Relaxed point defects in Ba2ThO4 (Pbca)

Each is one defect in a periodic cell, named by the atoms that it adds and removes. Nearby atoms may have rearranged, and its site needn't be the most stable one. Unless it was free, the lattice is the bulk crystal's, which may come from another functional.

One O vacancy (Ba32O63Th16, charge +2), loosely relaxed in r2SCAN:
111
Lattice="-12.8408 0 0 0 0 13.6144 -6.4204 12.8156 0" pbc="T T T"
Th -3.236 3.238 -0.001
Th -16.089 9.591 0.026
Th -9.591 9.582 0.016
O -4.975 1.745 0.301
O -11.033 5.04 0.321
O -11.437 1.833 0.391
O -17.454 11.436 0.413
O -11.431 8.196 0.466
O -11.014 11.365 0.459
O -5.098 8.156 0.598
O -4.748 5.009 0.689
Ba -6.501 3.044 2.04
Ba -9.57 0.225 2.096
Ba -3.157 0.237 2.09
Ba -12.902 3.401 2.096
Ba -15.904 6.61 2.129
Ba -9.808 6.625 2.06
Ba -12.897 9.82 2.103
Ba -6.448 9.972 2.139
O -6.907 0.035 2.217
O -9.129 3.036 2.236
O -2.67 2.965 2.21
O -13.262 6.178 2.231
O -8.993 9.223 2.228
O -15.491 9.393 2.233
O -6.97 12.646 2.22
O -5.892 2.992 4.542
O -10.115 6.165 4.546
O -12.316 3.001 4.573
O -3.796 6.203 4.563
O -5.913 9.341 4.576
O -12.261 9.382 4.554
O -16.608 12.581 4.56
O -10.145 12.584 4.561
Ba -6.332 0.185 4.745
Ba -12.793 0.269 4.706
Ba -9.709 3.405 4.726
Ba -3.282 3.418 4.694
Ba -12.757 6.611 4.738
Ba -16.127 9.821 4.71
Ba -9.653 9.829 4.689
Ba -6.343 6.673 4.823
O -8.262 1.842 6.415
O -1.854 1.86 6.416
O -14.205 5.063 6.394
O -7.736 5.093 6.438
O -14.68 8.25 6.379
O -8.256 8.259 6.41
O -14.215 11.439 6.402
O -7.766 11.473 6.394
Th -3.2 0.001 6.801
Th -12.853 3.214 6.815
Th -6.413 3.194 6.788
Th -16.038 6.41 6.797
Th -9.623 6.41 6.808
Th -12.828 9.608 6.786
Th -6.425 9.642 6.82
Th -16.057 12.812 6.797
O -5.165 7.663 7.069
O -11.478 1.368 7.194
O -5.056 1.351 7.169
O -10.996 4.574 7.2
O -4.559 4.554 7.194
O -11.468 7.761 7.184
O -17.39 10.938 7.197
O -10.987 10.967 7.181
Ba -9.555 2.977 8.887
Ba -3.176 2.967 8.927
Ba -12.887 6.21 8.873
Ba -6.485 6.155 8.897
Ba -15.945 9.438 8.91
Ba -9.579 9.397 8.904
Ba -12.906 12.592 8.869
Ba -6.49 12.642 8.9
O -9.103 0.201 9.039
O -6.941 3.415 9.028
O -9.086 6.638 9.041
O -15.5 6.705 9.013
O -13.35 9.837 9.037
O -2.687 0.242 9.053
O -13.409 3.449 9.054
O -6.968 9.874 9.05
O -12.288 0.214 11.378
O -5.898 0.166 11.356
O -10.103 3.46 11.377
O -3.846 3.536 11.412
Ba -3.166 6.191 11.425
O -12.336 6.68 11.359
O -5.791 6.672 11.367
O -16.594 9.845 11.401
O -10.144 9.787 11.413
Ba -6.403 2.902 11.491
Ba -12.753 3.006 11.511
Ba -9.748 6.218 11.496
Ba -12.767 9.418 11.507
Ba -6.353 9.494 11.486
Ba -16.107 12.602 11.519
Ba -9.689 12.591 11.522
O -8.199 1.399 13.233
O -1.827 1.435 13.164
O -14.259 4.606 13.177
O -8.223 7.69 13.236
O -14.729 7.759 13.225
O -7.8 10.992 13.225
O -14.241 10.942 13.276
O -7.726 4.593 13.382
Th -6.355 6.399 13.453
Th -12.851 0.035 13.603
Th -9.624 3.215 13.611
Th -12.877 6.417 13.58
Th -12.829 12.752 13.583

One O vacancy (Ba32O63Th16, charge +1, atomic moments summing to 0.3 μB), loosely relaxed in r2SCAN:
111
Lattice="-12.8408 0 0 0 0 13.6144 -6.4204 12.8156 0" pbc="T T T"
Th -12.844 0.014 0
Th -9.627 3.208 0.004
Th -16.061 9.601 0.01
Th -9.615 9.603 -0.001
O -5.009 1.791 0.339
O -11.459 1.843 0.39
O -10.998 5.054 0.397
O -17.44 11.435 0.403
O -11.008 11.412 0.42
O -4.654 5.03 0.503
O -11.449 8.22 0.451
O -5.066 8.197 0.464
Ba -9.562 0.208 2.095
Ba -3.153 0.219 2.091
Ba -6.488 3.183 2.063
Ba -12.912 3.405 2.1
Ba -15.964 6.619 2.113
Ba -9.689 6.668 2.095
Ba -12.897 9.846 2.097
Ba -6.475 9.882 2.117
O -9.103 2.948 2.232
O -2.681 2.963 2.219
O -13.353 6.16 2.234
O -9.071 9.349 2.229
O -15.5 9.388 2.233
O -6.969 12.61 2.228
O -13.342 12.736 2.227
O -12.3 2.98 4.568
O -5.874 2.957 4.557
O -10.175 6.174 4.559
O -3.757 6.197 4.583
O -12.283 9.389 4.562
O -5.894 9.371 4.583
O -16.598 12.578 4.566
O -10.156 12.58 4.566
Ba -12.782 0.235 4.702
Ba -6.339 0.191 4.738
Ba -9.695 3.422 4.703
Ba -3.274 3.43 4.698
Ba -12.791 6.626 4.719
Ba -16.121 9.828 4.713
Ba -9.674 9.842 4.709
Ba -6.331 6.647 4.8
O -8.27 1.849 6.404
O -1.853 1.859 6.402
O -14.197 5.059 6.408
O -7.761 5.072 6.419
O -8.256 8.249 6.412
O -14.683 8.257 6.395
O -14.212 11.447 6.408
O -7.773 11.471 6.405
Th -9.635 0.001 6.8
Th -3.204 0.004 6.803
Th -12.84 3.207 6.803
Th -6.417 3.191 6.795
Th -16.034 6.409 6.815
Th -9.637 6.406 6.802
Th -12.832 9.611 6.799
Th -6.421 9.634 6.819
O -11.481 1.359 7.202
O -5.058 1.353 7.198
O -10.99 4.562 7.215
O -4.577 4.566 7.194
O -5.098 7.725 7.152
O -11.476 7.762 7.202
O -17.404 10.96 7.211
O -10.987 10.969 7.196
Ba -9.57 2.976 8.901
Ba -3.161 2.98 8.909
Ba -12.879 6.185 8.897
Ba -6.484 6.178 8.905
Ba -15.97 9.414 8.906
Ba -9.58 9.389 8.906
Ba -12.901 12.59 8.889
Ba -6.477 12.62 8.905
O -9.092 0.219 9.039
O -2.666 0.245 9.042
O -13.393 3.431 9.04
O -6.962 3.433 9.028
O -9.092 6.634 9.038
O -15.487 6.668 9.038
O -13.37 9.845 9.038
O -6.973 9.862 9.049
O -12.29 0.214 11.382
O -5.884 0.199 11.363
O -10.144 3.459 11.387
O -3.79 3.474 11.387
O -12.312 6.66 11.38
O -5.845 6.653 11.388
O -16.581 9.845 11.388
O -10.168 9.82 11.391
Ba -6.376 2.938 11.491
Ba -12.762 2.983 11.507
Ba -9.724 6.205 11.507
Ba -3.214 6.183 11.474
Ba -12.777 9.396 11.508
Ba -6.347 9.456 11.499
Ba -16.111 12.6 11.514
Ba -9.688 12.595 11.51
O -8.227 1.385 13.208
O -1.829 1.393 13.178
O -14.223 4.579 13.18
O -8.23 7.744 13.21
O -14.698 7.761 13.214
O -14.216 10.955 13.248
O -7.798 10.987 13.207
O -7.747 4.576 13.276
Th -6.394 6.399 13.527
Th -3.212 3.215 13.607
Th -12.855 6.407 13.608
Th -12.833 12.784 13.591

One Ba vacancy (Ba31O64Th16, charge -2), loosely relaxed in r2SCAN:
111
Lattice="-12.8408 0 0 0 0 13.6144 -6.4204 12.8156 0" pbc="T T T"
Th -12.84 6.38 0.028
Th -6.415 6.411 0.026
Th -16.047 9.602 0.004
O -11.483 1.861 0.338
O -5.082 1.864 0.371
O -10.973 5.06 0.422
O -4.56 5.06 0.422
O -11.46 8.244 0.408
O -5.07 8.268 0.447
O -17.412 11.448 0.36
O -10.971 11.464 0.399
O -6.993 12.597 2.047
Ba -9.616 0.227 2.094
Ba -12.932 3.298 2.13
Ba -6.504 3.384 2.098
Ba -15.987 6.642 2.12
Ba -9.565 6.657 2.097
Ba -12.887 9.836 2.102
Ba -3.087 0.197 2.181
O -2.696 2.94 2.234
O -9.119 2.962 2.237
O -13.402 6.141 2.238
O -6.992 6.102 2.237
O -15.485 9.379 2.223
O -9.06 9.427 2.229
Ba -6.454 9.996 2.18
O -13.392 12.596 2.192
O -5.813 9.241 4.546
O -15.999 12.502 4.529
O -5.92 2.971 4.578
O -12.292 3.627 4.577
O -3.747 6.117 4.572
O -10.079 6.236 4.59
O -12.336 9.422 4.573
O -10.3 12.508 4.577
Ba -6.527 0.176 4.712
Ba -3.32 3.431 4.703
Ba -9.67 3.499 4.712
Ba -12.729 6.436 4.723
Ba -6.376 6.589 4.705
Ba -16.063 9.838 4.7
Ba -9.717 9.79 4.735
O -7.798 5.029 6.422
O -8.208 8.192 6.392
O -14.727 8.261 6.427
O -8.303 1.887 6.456
O -1.984 1.964 6.487
O -14.211 5.072 6.525
O -8.042 11.216 6.597
O -14.181 11.453 6.599
Th -12.86 3.164 6.745
Th -6.401 9.621 6.742
Th -9.665 0.01 6.757
Th -3.231 0.004 6.75
Th -6.435 3.186 6.832
Th -3.224 6.407 6.813
Th -12.847 9.581 6.818
Th -9.612 6.413 6.854
O -5.104 1.332 7.232
O -4.594 4.56 7.225
O -11.443 7.777 7.218
O -5.068 7.757 7.214
O -17.403 10.966 7.15
O -11.402 1.466 7.266
O -11.037 4.61 7.265
O -11.067 11.003 7.262
Ba -9.479 9.5 8.843
Ba -6.494 12.609 8.819
Ba -9.614 2.962 8.895
Ba -3.136 2.978 8.883
Ba -12.918 6.177 8.882
Ba -6.459 6.211 8.918
Ba -16 9.411 8.882
Ba -12.92 12.545 8.887
O -9.108 0.192 9.019
O -2.679 0.21 9.019
O -13.376 3.427 9.009
O -6.839 9.81 9.028
O -6.993 3.465 9.052
O -15.542 6.641 9.052
O -9.038 6.709 9.069
O -13.392 9.744 9.066
O -12.269 0.248 11.285
O -5.884 0.23 11.378
O -10.183 3.469 11.383
O -3.771 3.463 11.384
O -12.318 6.585 11.399
O -5.859 6.636 11.408
O -16.573 9.819 11.38
O -10.178 9.809 11.361
Ba -12.785 2.999 11.483
Ba -6.371 2.977 11.5
Ba -9.696 6.21 11.505
Ba -3.258 6.18 11.519
Ba -12.772 9.34 11.508
Ba -6.334 9.37 11.496
Ba -16.098 12.583 11.486
Ba -9.708 12.586 11.481
O -1.855 1.376 13.113
O -7.799 10.966 13.077
O -8.267 1.361 13.192
O -14.197 4.537 13.224
O -7.772 4.559 13.206
O -14.688 7.741 13.231
O -8.276 7.749 13.227
O -14.194 10.947 13.193
Th -0.013 -0.001 13.535
Th -9.633 3.21 13.606
Th -3.217 3.189 13.608
Th -9.612 9.624 13.6
Th -12.837 12.806 13.605

One Ba vacancy (Ba31O64Th16, charge -1, atomic moments summing to 0.9 μB), loosely relaxed in r2SCAN:
111
Lattice="-12.8408 0 0 0 0 13.6144 -6.4204 12.8156 0" pbc="T T T"
Th -12.839 6.383 0.029
Th -6.415 6.405 0.026
Th -16.051 9.601 0
O -11.487 1.852 0.334
O -5.078 1.857 0.37
O -10.975 5.056 0.418
O -4.56 5.057 0.42
O -11.458 8.247 0.406
O -5.073 8.27 0.442
O -17.415 11.457 0.354
O -10.968 11.467 0.393
O -6.977 12.6 2.04
Ba -9.604 0.229 2.086
Ba -12.927 3.313 2.128
Ba -6.502 3.384 2.094
Ba -15.985 6.635 2.115
Ba -9.565 6.655 2.092
Ba -12.892 9.83 2.098
Ba -3.106 0.199 2.17
O -2.692 2.929 2.232
O -9.123 2.953 2.237
O -13.398 6.149 2.24
O -6.988 6.108 2.239
O -15.498 9.386 2.222
O -9.057 9.434 2.232
Ba -6.452 9.963 2.169
O -13.386 12.596 2.197
O -5.816 9.24 4.547
O -16 12.512 4.539
O -5.921 2.967 4.581
O -12.298 3.625 4.582
O -3.736 6.124 4.577
O -10.076 6.242 4.591
O -12.349 9.434 4.577
O -10.278 12.514 4.576
Ba -6.508 0.176 4.714
Ba -3.318 3.426 4.699
Ba -9.676 3.502 4.71
Ba -12.728 6.431 4.723
Ba -6.372 6.578 4.706
Ba -16.063 9.815 4.702
Ba -9.728 9.781 4.734
O -7.805 5.021 6.424
O -8.205 8.194 6.393
O -14.724 8.261 6.436
O -8.301 1.877 6.457
O -1.98 1.96 6.495
O -14.217 5.062 6.531
O -8.04 11.217 6.597
O -14.195 11.456 6.602
Th -12.857 3.166 6.746
Th -6.403 9.622 6.738
Th -9.669 0.013 6.756
Th -3.231 0.007 6.752
Th -6.434 3.186 6.831
Th -3.225 6.406 6.817
Th -12.847 9.585 6.819
Th -9.614 6.414 6.851
O -17.406 10.971 7.141
O -5.091 1.338 7.229
O -4.6 4.565 7.218
O -11.438 7.788 7.208
O -5.061 7.769 7.205
O -11.395 1.46 7.267
O -11.04 4.614 7.262
O -11.073 11.016 7.261
Ba -9.49 9.495 8.849
Ba -6.492 12.601 8.825
Ba -9.612 2.981 8.894
Ba -3.137 2.992 8.885
Ba -12.914 6.18 8.885
Ba -6.454 6.204 8.917
Ba -16.003 9.407 8.883
Ba -12.917 12.551 8.885
O -9.131 0.181 9.01
O -2.674 0.209 9.014
O -13.37 3.424 9.006
O -6.84 9.815 9.019
O -6.991 3.461 9.05
O -15.545 6.638 9.051
O -9.041 6.705 9.063
O -13.392 9.756 9.062
O -12.278 0.241 11.303
O -5.899 0.229 11.375
O -10.177 3.463 11.383
O -3.761 3.46 11.387
O -12.325 6.581 11.399
O -5.868 6.634 11.406
O -16.576 9.826 11.381
O -10.169 9.812 11.364
Ba -12.783 3.025 11.486
Ba -6.362 2.985 11.504
Ba -9.703 6.212 11.508
Ba -3.262 6.181 11.522
Ba -12.768 9.338 11.509
Ba -6.337 9.36 11.496
Ba -16.09 12.576 11.495
Ba -9.721 12.593 11.482
O -1.847 1.37 13.116
O -7.792 10.971 13.088
O -8.275 1.35 13.201
O -14.197 4.538 13.233
O -7.773 4.554 13.212
O -14.689 7.747 13.234
O -8.273 7.751 13.231
O -14.199 10.949 13.194
Th -0.01 -0.001 13.529
Th -9.634 3.208 13.607
Th -3.217 3.19 13.61
Th -9.612 9.621 13.603
Th -12.837 12.805 13.606

One Th vacancy (Ba32O64Th15, charge -4), relaxed in r2SCAN:
111
Lattice="-12.8408 0 0 0 0 13.6144 -6.4204 12.8156 0" pbc="T T T"
Th -12.838 6.273 0.028
Th -9.694 9.536 0.046
Th -15.976 9.551 0.053
O -11.275 1.916 0.23
O -5.177 1.946 0.332
O -10.834 5.183 0.323
O -4.538 5.206 0.373
O -5.136 8.407 0.449
O -11.014 11.45 0.438
O -11.599 8.219 0.512
O -17.168 11.361 0.454
Ba -6.436 10.47 1.845
Ba -2.883 0.191 1.904
Ba -9.767 0.338 2.004
Ba -12.976 2.846 2.006
Ba -6.453 3.474 2.095
Ba -15.964 6.579 2.142
Ba -9.558 6.611 2.119
Ba -12.855 9.88 2.142
O -2.807 2.97 2.215
O -9.059 3.088 2.241
O -13.421 6.022 2.235
O -6.975 6.1 2.204
O -13.489 12.628 2.214
O -15.376 9.22 2.295
O -9.083 9.383 2.261
O -0.435 0.195 2.581
O -10.215 12.625 4.547
Ba -6.401 0.282 4.628
O -12.309 3.01 4.594
O -5.843 2.97 4.599
O -10.21 6.121 4.606
O -3.824 6.107 4.605
Ba -12.788 6.532 4.634
Ba -6.393 6.765 4.596
O -12.214 9.278 4.604
O -5.899 9.535 4.562
Ba -16.125 9.901 4.64
O -16.489 12.645 4.592
Ba -9.703 3.4 4.693
Ba -3.248 3.359 4.685
Ba -9.639 9.876 4.66
Ba -12.7 0.145 4.917
O -7.758 5.097 6.312
O -8.262 8.237 6.331
O -14.739 8.268 6.305
O -8.214 1.861 6.397
O -14.2 5.044 6.421
O -14.172 11.427 6.358
O -7.91 11.369 6.433
O -1.805 1.777 6.456
Th -9.544 0.007 6.83
Th -12.83 3.207 6.817
Th -6.41 3.265 6.822
Th -16.048 6.406 6.807
Th -9.628 6.406 6.807
Th -12.847 9.547 6.792
Th -6.428 9.604 6.797
Th -9.711 12.805 6.785
O -11.346 1.443 7.179
O -5.057 7.767 7.192
O -11.04 10.949 7.215
O -17.451 11.034 7.155
O -5.085 1.385 7.254
O -4.517 4.544 7.307
O -10.996 4.575 7.282
O -11.499 7.714 7.301
Ba -6.556 12.665 8.691
Ba -9.616 2.936 8.95
Ba -9.552 9.41 8.917
Ba -16.007 9.455 8.923
O -2.767 0.167 9.023
Ba -3.13 2.911 8.969
O -7.041 3.532 9.01
Ba -12.865 6.046 9.015
Ba -6.47 6.277 8.977
O -15.433 6.707 9.01
O -9.048 6.689 9.009
O -13.413 9.841 9.015
O -6.948 9.801 9.021
Ba -12.856 12.528 8.982
O -9.041 0.187 9.068
O -13.357 3.276 9.052
O -18.827 12.619 11.029
O -10.171 3.429 11.35
O -3.878 3.592 11.315
O -5.769 0.185 11.397
O -12.285 6.711 11.407
O -5.837 6.79 11.376
O -10.194 9.723 11.37
O -16.444 9.84 11.395
Ba -6.398 2.933 11.472
Ba -9.702 6.201 11.495
Ba -3.295 6.232 11.473
Ba -12.799 9.339 11.519
Ba -6.273 9.966 11.609
Ba -9.492 12.474 11.613
Ba -16.381 12.618 11.708
Ba -12.818 2.342 11.769
O -7.658 4.592 13.101
O -8.244 1.361 13.173
O -2.086 1.451 13.16
O -14.121 4.404 13.164
O -14.718 7.605 13.24
O -8.423 7.628 13.29
O -14.079 10.866 13.28
O -7.981 10.894 13.38
Th -6.417 -0.001 13.613
Th -9.564 3.276 13.566
Th -3.282 3.261 13.558
Th -6.417 6.537 13.584

One Th vacancy (Ba32O64Th15, charge -3, atomic moments summing to 0.9 μB), loosely relaxed in r2SCAN:
111
Lattice="-12.8408 0 0 0 0 13.6144 -6.4204 12.8156 0" pbc="T T T"
Th -12.833 6.284 0.019
Th -9.684 9.549 0.047
Th -15.981 9.55 0.042
Th -12.838 12.814 -0.001
O -11.266 1.869 0.217
O -5.164 1.936 0.343
O -10.848 5.162 0.327
O -4.551 5.188 0.378
O -5.141 8.391 0.433
O -17.18 11.354 0.448
O -11.011 11.446 0.429
O -11.557 8.23 0.48
Ba -2.896 0.192 1.912
Ba -6.418 10.42 1.882
Ba -9.728 0.307 2.019
Ba -12.97 2.884 2.021
Ba -6.46 3.462 2.102
Ba -15.957 6.584 2.144
Ba -9.56 6.609 2.122
Ba -12.869 9.869 2.142
O -2.78 2.969 2.217
O -9.08 3.065 2.226
O -13.401 6.068 2.225
O -6.98 6.098 2.203
O -13.474 12.61 2.214
O -15.397 9.235 2.285
O -9.07 9.392 2.25
O -0.41 0.188 2.559
O -10.202 12.627 4.539
Ba -6.394 0.275 4.636
O -12.313 3.01 4.591
O -5.85 2.97 4.596
O -10.202 6.122 4.601
O -3.815 6.11 4.599
Ba -12.784 6.538 4.645
Ba -6.39 6.75 4.605
O -12.22 9.287 4.597
O -5.9 9.537 4.551
O -16.494 12.638 4.593
Ba -9.703 3.398 4.696
Ba -3.254 3.361 4.692
Ba -16.119 9.89 4.654
Ba -9.643 9.873 4.664
Ba -12.698 0.156 4.916
O -7.758 5.097 6.323
O -8.263 8.241 6.338
O -14.735 8.267 6.319
O -8.222 1.862 6.405
O -14.201 5.042 6.43
O -14.17 11.431 6.368
O -7.898 11.379 6.437
O -1.803 1.779 6.459
Th -9.546 0.005 6.832
Th -12.83 3.208 6.82
Th -6.413 3.262 6.822
Th -16.049 6.406 6.807
Th -9.628 6.406 6.807
Th -12.844 9.551 6.792
Th -6.426 9.603 6.793
Th -9.708 12.807 6.782
O -11.357 1.432 7.173
O -5.085 1.382 7.244
O -5.056 7.769 7.183
O -11.034 10.95 7.207
O -17.453 11.033 7.152
O -4.522 4.545 7.294
O -10.993 4.571 7.273
O -11.5 7.714 7.289
Ba -6.559 12.656 8.693
Ba -9.612 2.938 8.946
Ba -9.552 9.413 8.914
Ba -16.002 9.451 8.917
O -2.762 0.173 9.021
Ba -3.135 2.921 8.957
O -7.036 3.523 9.018
Ba -12.868 6.061 9.007
Ba -6.475 6.273 8.965
O -15.443 6.701 9.015
O -9.055 6.689 9.013
O -13.406 9.843 9.018
O -6.943 9.803 9.023
Ba -12.864 12.536 8.973
O -9.055 0.185 9.075
O -13.354 3.274 9.061
O -18.848 12.626 11.05
O -3.857 3.578 11.325
O -5.786 0.2 11.396
O -10.185 3.418 11.362
O -12.278 6.714 11.409
O -5.857 6.743 11.386
O -10.174 9.746 11.385
O -16.471 9.841 11.393
Ba -6.383 2.942 11.473
Ba -9.699 6.202 11.492
Ba -3.302 6.229 11.47
Ba -12.794 9.35 11.513
Ba -6.28 9.931 11.593
Ba -9.531 12.506 11.597
Ba -12.839 2.391 11.731
Ba -16.364 12.615 11.7
O -7.701 4.581 13.133
O -8.247 1.364 13.183
O -2.075 1.458 13.166
O -14.116 4.42 13.18
O -14.706 7.624 13.234
O -8.409 7.649 13.286
O -14.093 10.875 13.271
O -7.99 10.941 13.395
Th -9.574 3.262 13.566
Th -3.277 3.261 13.569
Th -6.422 6.528 13.593

One interstitial O atom (Ba32O65Th16, charge -2), loosely relaxed in r2SCAN:
113
Lattice="-12.8408 0 0 0 0 13.6144 -6.4204 12.8156 0" pbc="T T T"
Th -12.85 6.394 0
Th -16.047 9.624 0
Th -9.632 9.579 0.004
Th -12.839 12.803 0.021
Th -6.449 12.763 0.02
O -11.421 1.786 0.139
O -11 5.041 0.332
O -5.036 8.241 0.339
O -11.5 8.258 0.347
O -5.054 1.848 0.371
O -4.567 5.031 0.368
O -17.442 11.428 0.45
O -10.978 11.44 0.394
Ba -3.219 0.221 2.131
Ba -12.844 3.324 2.126
Ba -6.399 3.47 2.116
Ba -9.513 6.494 2.094
Ba -15.99 6.613 2.073
Ba -6.52 9.715 2.075
Ba -12.912 9.771 2.101
Ba -9.646 0.279 2.157
O -2.698 2.943 2.224
O -8.947 3.398 2.151
O -13.4 6.317 2.208
O -6.857 6.256 2.212
O -15.509 9.289 2.214
O -9.118 9.281 2.231
O -7.134 12.36 2.175
O -13.31 12.599 2.242
O -11.323 1.717 3.31
Ba -12.619 0.026 4.576
O -5.773 2.989 4.563
Ba -9.936 3.339 4.593
O -3.68 6.242 4.6
O -10.182 6.264 4.564
O -5.902 9.368 4.571
O -12.342 9.554 4.588
O -16.387 12.189 4.603
O -10.212 12.51 4.578
Ba -6.39 0.13 4.715
Ba -3.176 3.506 4.694
O -12.725 3.912 4.662
Ba -12.851 6.499 4.739
Ba -6.334 6.622 4.724
Ba -16.101 9.656 4.692
Ba -9.717 9.781 4.693
O -8.272 1.818 6.292
O -1.879 1.865 6.365
O -7.721 5.089 6.437
O -8.278 8.251 6.417
O -7.824 11.427 6.435
O -14.697 8.254 6.503
O -14.132 11.478 6.584
Th -6.433 3.178 6.75
Th -12.874 3.223 6.792
O -14.289 5.075 6.762
Th -9.626 6.376 6.779
Th -12.822 9.588 6.823
Th -6.444 9.62 6.823
Th -16.034 12.773 6.763
Th -9.638 12.807 6.78
O -11.457 1.371 6.933
Th -3.25 6.428 6.892
O -5.074 1.341 7.217
O -4.615 4.568 7.242
O -11.45 7.759 7.231
O -5.106 7.772 7.244
O -11.024 4.584 7.265
O -17.453 10.983 7.265
O -10.988 10.965 7.252
Ba -6.48 12.652 8.839
Ba -9.575 2.976 8.863
Ba -3.131 2.971 8.88
Ba -6.496 6.136 8.903
Ba -12.904 6.202 8.912
Ba -15.962 9.449 8.93
Ba -9.585 9.37 8.902
Ba -12.917 12.594 8.913
O -9.15 0.249 9.04
O -2.665 0.253 9.019
O -6.982 3.374 9.004
O -9.077 6.624 9.025
O -7.005 9.886 9.039
O -13.33 3.288 9.05
O -15.531 6.722 9.106
O -13.352 9.824 9.069
O -10.138 3.437 11.335
O -5.845 6.674 11.345
O -12.38 0.084 11.357
O -5.86 0.193 11.394
O -3.755 3.408 11.361
O -12.303 6.642 11.381
O -10.175 9.809 11.381
O -16.577 9.923 11.385
Ba -6.35 2.93 11.483
Ba -12.747 2.952 11.546
Ba -9.703 6.191 11.493
Ba -3.259 6.177 11.524
Ba -12.775 9.392 11.531
Ba -6.335 9.434 11.474
Ba -9.671 12.556 11.489
Ba -16.175 12.658 11.548
O -7.771 4.594 13.075
O -1.847 1.329 13.202
O -8.22 1.389 13.201
O -14.227 4.565 13.162
O -8.263 7.744 13.201
O -14.696 7.769 13.177
O -7.788 10.919 13.151
O -14.19 10.957 13.236
Th -9.595 3.219 13.593
Th -3.195 3.179 13.6
Th -6.404 6.404 13.557

One interstitial O atom (Ba32O65Th16, charge -1, atomic moments summing to 0.9 μB), loosely relaxed in r2SCAN:
113
Lattice="-12.8408 0 0 0 0 13.6144 -6.4204 12.8156 0" pbc="T T T"
Th -16.045 9.626 0.01
Th -12.872 12.804 0.022
Th -6.42 12.783 -0.001
O -11.451 1.831 0.314
O -10.987 5.058 0.346
O -5.062 1.839 0.375
O -4.575 5.036 0.357
O -11.486 8.264 0.359
O -5.054 8.255 0.354
O -17.394 11.476 0.443
O -10.999 11.46 0.428
Ba -3.165 0.213 2.115
Ba -12.904 3.398 2.062
Ba -6.418 3.453 2.097
Ba -15.972 6.594 2.073
Ba -9.554 6.6 2.072
Ba -12.918 9.786 2.104
Ba -6.507 9.758 2.071
Ba -9.7 0.392 2.22
O -2.719 2.976 2.22
O -8.974 3.135 2.154
O -6.926 6.217 2.21
O -13.376 6.272 2.197
O -15.504 9.266 2.22
O -9.107 9.33 2.218
O -7.035 12.44 2.193
O -13.444 12.61 2.231
O -11.506 1.936 3.697
O -5.823 2.955 4.557
Ba -9.725 3.529 4.63
O -12.458 3.855 4.575
O -3.735 6.207 4.575
O -10.108 6.321 4.581
O -12.318 9.402 4.577
O -5.926 9.408 4.579
O -16.518 12.255 4.587
O -10.194 12.504 4.566
Ba -6.382 0.171 4.687
Ba -3.228 3.46 4.7
Ba -12.778 6.515 4.709
Ba -6.37 6.633 4.707
Ba -16.11 9.699 4.686
Ba -9.708 9.751 4.702
Ba -19.162 12.731 4.677
O -8.278 1.822 6.297
O -1.801 1.805 6.293
O -7.744 5.07 6.422
O -8.259 8.239 6.436
O -14.694 8.233 6.473
O -7.849 11.384 6.484
O -14.163 11.457 6.467
O -14.247 5.02 6.57
Th -12.829 3.186 6.773
Th -6.433 3.177 6.767
Th -9.617 6.397 6.828
Th -3.223 6.392 6.834
Th -12.837 9.584 6.808
Th -6.426 9.588 6.844
Th -16.044 12.777 6.76
Th -9.64 12.803 6.781
O -11.472 1.339 7.113
O -5.059 1.346 7.202
O -4.591 4.538 7.208
O -5.076 7.742 7.22
O -11.453 7.763 7.249
O -11.003 10.966 7.232
O -11 4.565 7.259
O -17.443 10.969 7.26
Ba -9.57 2.949 8.878
Ba -3.126 2.977 8.873
Ba -6.47 6.138 8.91
Ba -12.916 6.166 8.894
Ba -15.978 9.398 8.919
Ba -9.571 9.401 8.906
Ba -12.909 12.574 8.896
Ba -6.484 12.606 8.878
O -9.101 0.225 9.013
O -2.672 0.253 9.02
O -13.344 3.356 9.01
O -6.972 3.383 9.01
O -9.048 6.65 9.048
O -13.388 9.831 9.042
O -15.534 6.634 9.064
O -6.972 9.847 9.059
O -10.178 3.434 11.335
O -12.318 0.194 11.366
O -5.887 0.194 11.389
O -3.747 3.378 11.351
O -12.298 6.645 11.359
O -5.854 6.657 11.359
O -16.585 9.883 11.387
O -10.185 9.862 11.375
Ba -6.356 2.933 11.489
Ba -12.77 2.957 11.511
Ba -9.697 6.19 11.496
Ba -3.263 6.175 11.52
Ba -12.783 9.395 11.505
Ba -6.343 9.392 11.5
Ba -16.125 12.605 11.508
Ba -9.705 12.6 11.502
O -8.248 1.379 13.145
O -7.775 4.583 13.114
O -1.837 1.342 13.223
O -14.229 4.573 13.157
O -14.692 7.771 13.172
O -8.269 7.766 13.201
O -14.181 10.939 13.21
O -7.779 10.945 13.172
Th -9.606 3.217 13.57
Th -3.207 3.185 13.593
Th -12.846 6.407 13.591
Th -6.413 6.405 13.574
Th -9.64 9.618 13.603
